Relaxed point defects in Y2Rh2Al (Immm)

Each is one defect in a periodic cell, named by the atoms that it adds and removes. Nearby atoms may have rearranged, and its site needn't be the most stable one. Unless it was free, the lattice is the bulk crystal's, which may come from another functional.

One Y vacancy (Al12Rh24Y23), relaxed in r2SCAN:
59
Lattice="0 -5.8274 8.4343 0 0 16.8686 -12.2583 0 0" pbc="T T T"
Al -10.25 0 0.018
Al -2.008 0 0.018
Y -8.146 0 2.538
Y -4.112 0 2.538
Al 0 -2.895 4.233
Rh -6.129 -1.431 4.235
Rh -10.16 -1.442 4.273
Rh -2.098 -1.442 4.273
Y 0 0 5.681
Y -8.171 0 5.898
Y -4.088 0 5.898
Y -10.226 -2.897 6.749
Y -2.032 -2.897 6.749
Y -6.129 -2.911 6.77
Rh 0 -4.356 8.281
Rh 0 -1.476 8.394
Al -10.233 0 8.407
Al -6.129 0 8.447
Al -2.025 0 8.407
Rh -8.204 -4.342 8.463
Rh -4.054 -4.342 8.463
Rh -8.193 -1.49 8.451
Rh -4.066 -1.49 8.451
Y -10.301 -3.006 10.125
Y -1.957 -3.006 10.125
Y -6.129 -2.909 10.121
Y 0 0 10.938
Y -8.208 0 10.955
Y -4.05 0 10.955
Al -8.176 -2.906 12.642
Al -4.082 -2.906 12.642
Rh -10.23 -1.429 12.619
Rh -2.028 -1.429 12.619
Rh -10.16 -4.386 12.707
Rh -6.129 -4.396 12.669
Rh -2.098 -4.386 12.707
Al 0 -2.933 12.667
Rh -6.129 -1.422 12.667
Y -8.18 0 14.335
Y -4.078 0 14.335
Y 0 0 14.301
Y -10.226 -2.93 15.183
Y -6.129 -2.916 15.204
Y -2.032 -2.93 15.183
Rh 0 -1.471 16.715
Rh 0 -4.352 16.829
Rh -8.193 -4.338 16.886
Rh -4.066 -4.338 16.886
Rh -8.204 -1.485 16.897
Rh -4.054 -1.485 16.897
Al -6.129 0 16.859
Y -6.129 -2.918 18.556
Y -10.301 -2.821 18.559
Y -1.957 -2.821 18.559
Rh -10.23 -4.399 21.053
Rh -6.129 -4.405 21.101
Rh -2.028 -4.399 21.053
Al -8.176 -2.921 21.077
Al -4.082 -2.921 21.077

One Rh vacancy (Al12Rh23Y24), relaxed in r2SCAN:
59
Lattice="0 -5.8274 8.4343 0 0 16.8686 -12.2583 0 0" pbc="T T T"
Y 0 -0.04 2.536
Al -8.171 -2.907 4.222
Al -4.087 -2.907 4.222
Al 0 -2.927 4.249
Rh -10.224 -1.427 4.228
Rh -6.129 -1.418 4.214
Rh -2.034 -1.427 4.228
Y -10.205 -2.872 6.745
Y -2.053 -2.872 6.745
Y -6.129 -2.913 6.752
Al -6.129 -5.773 8.434
Rh -8.243 -4.35 8.434
Rh -4.016 -4.35 8.434
Rh -8.181 -1.49 8.434
Rh -4.077 -1.49 8.434
Rh 0 -1.495 8.434
Al -6.129 -0.013 8.434
Y -10.205 -2.872 10.123
Y -6.129 -2.913 10.117
Y -2.053 -2.872 10.123
Y -8.201 -5.816 10.953
Y -4.057 -5.816 10.953
Rh -10.217 -4.398 12.635
Rh -6.129 -4.395 12.633
Rh -2.041 -4.398 12.635
Al -8.171 -2.907 12.646
Al -4.087 -2.907 12.646
Al 0 -2.927 12.619
Rh -10.224 -1.427 12.641
Rh -2.034 -1.427 12.641
Rh -6.129 -1.418 12.655
Y -8.159 -5.817 14.325
Y -4.099 -5.817 14.325
Y 0 -5.82 14.328
Y 0 -0.04 14.332
Y -10.206 -2.925 15.178
Y -6.129 -2.903 15.174
Y -2.052 -2.925 15.178
Al -10.206 -5.815 16.869
Al -2.052 -5.815 16.869
Rh -8.156 -4.344 16.869
Rh -4.103 -4.344 16.869
Rh 0 -4.336 16.869
Rh -8.109 -1.51 16.869
Rh -4.15 -1.51 16.869
Rh 0 -1.464 16.869
Al -10.195 -0.078 16.869
Al -2.064 -0.078 16.869
Y -10.206 -2.925 18.559
Y -6.129 -2.903 18.563
Y -2.052 -2.925 18.559
Y -8.159 -5.817 19.412
Y -4.099 -5.817 19.412
Y 0 -5.82 19.409
Rh -10.217 -4.398 21.102
Rh -6.129 -4.395 21.104
Rh -2.041 -4.398 21.102
Y -8.201 -5.816 22.784
Y -4.057 -5.816 22.784

One Al vacancy (Al11Rh24Y24), relaxed in r2SCAN:
59
Lattice="0 -5.8274 8.4343 0 0 16.8686 -12.2583 0 0" pbc="T T T"
Al -10.22 0 0
Al -6.129 0 0
Al -2.039 0 0
Y 0 -0.014 2.542
Al -8.173 -2.914 4.217
Al -4.085 -2.914 4.217
Al 0 -2.914 4.217
Rh -10.232 -1.445 4.217
Rh -6.129 -1.43 4.217
Rh -2.027 -1.445 4.217
Y 0 -0.014 5.892
Y -10.21 -2.914 6.789
Y -6.129 -2.914 6.758
Y -2.049 -2.914 6.789
Al -10.22 0 8.434
Al -6.129 0 8.434
Al -2.039 0 8.434
Rh -8.182 -4.338 8.463
Rh -4.076 -4.338 8.463
Rh 0 -4.346 8.464
Rh -8.182 -1.489 8.463
Rh -4.076 -1.489 8.463
Rh 0 -1.481 8.464
Y -6.129 -2.914 10.119
Y -10.267 -2.914 10.194
Y -1.992 -2.914 10.194
Y -8.193 -5.814 10.972
Y -4.065 -5.814 10.972
Y -8.193 -0.013 10.972
Y -4.065 -0.013 10.972
Rh -10.137 -4.449 12.651
Rh -6.129 -4.408 12.651
Rh -2.121 -4.449 12.651
Al -8.156 -2.914 12.651
Al -4.102 -2.914 12.651
Rh -10.137 -1.378 12.651
Rh -6.129 -1.42 12.651
Rh -2.121 -1.378 12.651
Y -8.193 -5.814 14.331
Y -4.065 -5.814 14.331
Y -8.193 -0.013 14.331
Y -4.065 -0.013 14.331
Y -10.267 -2.914 15.109
Y -1.992 -2.914 15.109
Y -6.129 -2.914 15.184
Rh -8.182 -4.338 16.84
Rh -4.076 -4.338 16.84
Rh 0 -4.346 16.839
Rh -8.182 -1.489 16.84
Rh -4.076 -1.489 16.84
Rh 0 -1.481 16.839
Y -10.21 -2.914 18.514
Y -6.129 -2.914 18.545
Y -2.049 -2.914 18.514
Y 0 -5.814 19.411
Rh -10.232 -4.383 21.086
Rh -6.129 -4.398 21.086
Rh -2.027 -4.383 21.086
Y 0 -5.814 22.76
